Relaxed surfaces of ReRuP (Pnma)

Miller indices refer to the conventional cell with roughly a = 5.8 Å, b = 3.9 Å, c = 7.0 Å. A slab's termination, or an adsorbate's site, needn't be the most stable one. Unless it was free, the lattice is the bulk crystal's, which may come from another functional.

A (100) slab (8 P, 8 Re and 8 Ru atoms), relaxed in r2SCAN:
24
Lattice="3.9112 0 0 0 6.8463 0 0 0 26.0188" pbc="T T F"
P 0.978 4.062 7.441
P 2.933 0.549 7.545
Re 0.978 6.194 8.191
Ru 0.978 2.001 8.265
Ru 2.933 3.767 9.039
Re 2.933 1.148 9.845
Re 0.978 5.557 10.455
Ru 0.978 2.795 10.752
P 2.933 4.271 11.303
P 0.978 0.726 11.588
Ru 2.933 6.333 12.185
Re 2.933 2.447 12.745
Re 0.978 4.4 13.274
Ru 0.978 0.513 13.834
P 2.933 6.12 14.431
P 0.978 2.575 14.715
Ru 2.933 4.052 15.267
Re 2.933 1.289 15.564
Re 0.978 5.698 16.174
Ru 0.978 3.079 16.98
Re 2.933 0.652 17.828
Ru 2.933 4.845 17.754
P 0.978 6.297 18.474
P 2.933 2.785 18.578

A (210) slab (20 P, 20 Re and 20 Ru atoms), relaxed in r2SCAN:
60
Lattice="6.8463 0 0 0 9.8114 0 0 0 25.1782" pbc="T T F"
P 2.651 1.871 7.367
P 0.772 6.777 7.367
Re 1.263 4.212 7.707
Re 2.16 9.118 7.707
Ru 0.421 1.444 7.831
Ru 3.003 6.35 7.831
Ru 3.9 3.828 7.982
Ru 6.369 8.733 7.982
P 6.055 3.387 8.306
P 4.215 8.293 8.306
Re 4.564 0.961 8.437
Re 5.706 5.867 8.437
P 0.764 0.118 9.608
P 2.659 5.024 9.608
Re 2.256 2.49 9.729
Re 1.167 7.395 9.729
Ru 0.532 4.61 10.224
Ru 2.891 9.516 10.224
Ru 6.313 2.081 10.27
Ru 3.957 6.987 10.27
Re 4.525 4.209 10.664
Re 5.745 9.114 10.664
P 4.169 1.669 10.814
P 6.101 6.575 10.814
P 0.772 3.238 12.001
P 2.652 8.143 12.001
Re 1.077 0.682 12.129
Re 2.346 5.588 12.129
Ru 2.897 2.818 12.522
Ru 0.526 7.723 12.522
Ru 3.949 0.301 12.656
Ru 6.32 5.206 12.656
Re 5.77 2.436 13.049
Re 4.5 7.342 13.049
P 4.195 4.786 13.178
P 6.075 9.692 13.178
P 2.678 1.449 14.364
P 0.745 6.355 14.364
Re 1.102 3.815 14.514
Re 2.322 8.721 14.514
Ru 0.534 1.037 14.908
Ru 2.889 5.943 14.908
Ru 3.956 3.414 14.954
Ru 6.314 8.319 14.954
Re 4.591 0.629 15.449
Re 5.679 5.534 15.449
P 6.082 3 15.571
P 4.187 7.906 15.571
Re 2.283 2.157 16.741
Re 1.141 7.063 16.741
P 2.631 4.637 16.872
P 0.792 9.543 16.872
Ru 0.477 4.196 17.196
Ru 2.946 9.102 17.196
Ru 6.426 1.675 17.347
Ru 3.844 6.58 17.347
Re 4.686 3.812 17.471
Re 5.584 8.718 17.471
P 4.195 1.247 17.811
P 6.074 6.153 17.811

A (101) slab (24 P, 24 Re and 24 Ru atoms), relaxed in r2SCAN:
72
Lattice="7.8225 0 0 0 9.0523 0 0 0 27.4013" pbc="T T F"
P 6.862 2.421 7.152
P 2.951 3.907 7.483
P 6.862 5.827 7.694
Ru 1.241 2.338 7.837
Ru 4.66 2.338 7.84
P 2.953 6.892 7.859
Ru 0.551 7.691 7.893
Ru 5.355 7.691 7.893
Re 1.125 5.11 8.411
Re 4.777 5.107 8.415
Re 6.862 0.534 8.56
Re 2.952 0.065 8.688
Re 6.863 3.251 9.425
Re 2.948 3.48 9.832
P 1.053 1.668 9.876
P 4.849 1.669 9.879
Ru 2.951 6.394 10.187
Ru 6.86 6.357 10.159
Re 0.97 8.476 10.201
Re 4.932 8.478 10.201
P 0.969 4.942 10.68
P 4.929 4.945 10.684
Ru 2.95 1.074 11.279
Ru 6.864 1.091 11.267
Ru 0.979 2.962 11.716
Ru 4.925 2.961 11.713
P 2.95 7.982 11.903
P 6.863 8.001 11.911
Ru 0.983 6.635 12.229
Ru 4.918 6.644 12.231
Re 2.949 4.672 12.769
Re 6.864 4.701 12.819
P 2.962 2.383 13.12
P 6.853 2.392 13.12
Re 0.988 0.333 13.159
Re 4.914 0.342 13.169
Re 2.943 7.447 14.111
Re 6.869 7.456 14.121
P 1.004 5.397 14.16
P 4.895 5.406 14.16
Re 0.993 3.089 14.461
Re 4.908 3.117 14.511
Ru 2.939 1.146 15.049
Ru 6.874 1.155 15.051
P 0.994 8.841 15.369
P 4.907 8.86 15.377
Ru 2.932 4.828 15.568
Ru 6.878 4.828 15.564
Ru 0.993 6.699 16.014
Ru 4.907 6.716 16.001
P 2.928 2.845 16.596
P 6.888 2.848 16.601
Ru 0.996 1.432 17.122
Ru 4.906 1.396 17.093
Re 2.924 8.364 17.079
Re 6.887 8.366 17.08
Re 4.909 4.309 17.448
P 3.007 6.12 17.401
P 6.803 6.121 17.404
Re 0.993 4.538 17.855
Re 4.905 7.725 18.593
Re 0.995 7.256 18.72
Re 3.08 2.682 18.866
Re 6.731 2.679 18.869
Ru 2.502 0.098 19.387
Ru 7.306 0.098 19.387
P 4.904 0.898 19.421
Ru 3.196 5.451 19.44
Ru 6.616 5.451 19.443
P 0.995 1.963 19.586
P 4.906 3.882 19.797
P 0.995 5.369 20.128

A (112) slab (20 P, 20 Re and 20 Ru atoms), relaxed in r2SCAN:
60
Lattice="7.0971 0 0 -2.7862 9.4593 0 0 0 25.2352" pbc="T T F"
P 4.881 2.879 7.408
Ru -0.551 4.614 7.387
P 0.429 0.244 7.462
Re 2.687 2.02 7.826
Ru 4.081 7.448 7.864
Re 1.502 6.703 7.972
Ru -0.356 8.713 7.965
Re 4.95 -0.001 8.155
P 1.515 4.087 8.159
Re 3.8 4.782 8.271
P -1.013 6.489 8.392
Ru -0.178 2.157 8.463
P 2.856 0.561 9.708
Ru 4.504 2.387 9.739
P 2.599 7.54 9.715
Re -2.376 9.25 9.97
Re -0.711 4.453 10.175
Ru 1.956 5.205 10.194
Re 0.037 7.242 10.308
Re 1.745 2.439 10.445
Ru 4.467 6.484 10.358
P 6.448 1.698 10.74
Ru 1.999 9.365 10.818
P 3.873 4.178 10.879
Ru 2.325 0.124 12.041
P 0.382 5.281 12.007
P -2.052 7.773 12.102
Re 2.559 7.034 12.396
Ru -0.144 2.98 12.511
Re 4.241 2.21 12.561
Ru 2.3 4.227 12.724
Re 5.011 4.997 12.674
Re 6.694 0.173 12.839
P 1.422 8.893 13.134
P 1.773 1.926 13.228
Ru -0.169 7.083 13.194
P 5.38 3.029 14.356
Ru 4.467 7.302 14.417
P 2.805 5.51 14.495
Re 0.41 4.768 14.79
Ru 4.786 0.723 14.877
Re -0.668 9.425 14.928
Ru 0.199 2.002 15.041
Re 2.867 2.754 15.061
Re 1.745 7.416 15.265
Ru 4.749 4.82 15.496
P -0.7 6.647 15.528
P 3.868 9.126 15.52
P 3.169 0.718 16.843
Ru 2.333 5.05 16.773
Re 5.453 2.425 16.964
P 0.64 3.121 17.077
Re 4.303 7.208 17.08
Re 0.653 0.504 17.263
Ru -0.275 7.953 17.27
Re -0.532 5.187 17.409
Ru 2.386 9.218 17.372
Ru 2.706 2.593 17.848
P 4.372 4.328 17.828
P 1.727 6.963 17.773
